Relaxed structures: P63/mmc La(0001) on P63/mmc MoS2(0001)

3 cells of La(0001) on 4 of MoS2(0001), with [01-10] along [11-20]; the film is strained by −2.2% and −2.2% in the plane and +3.1% along its normal. The learned potential PET-MAD placed the film on the substrate, for up to three pairs of terminations. DFT then relaxed up to 6 Å on each side of the interface, with the rest of the substrate held and the rest of the film rigid, and the same atoms of each slab alone.

The strained slab of P63/mmc La(0001) alone (La12), relaxed in r2SCAN+rVV10:
12
Lattice="6.3495 0 0 -3.1748 5.4989 0 0 0 22.4" pbc="T T F"
La 2.59 1.78 6.748
La 2.523 5.392 6.748
La -0.662 3.633 6.786
La 0.465 1.81 9.572
La 3.605 3.669 9.634
La 3.639 0.027 9.657
La 2.565 1.803 12.743
La -0.61 3.636 12.743
La 2.565 5.469 12.743
La 4.677 1.804 15.607
La 1.502 3.637 15.607
La -1.672 5.47 15.607
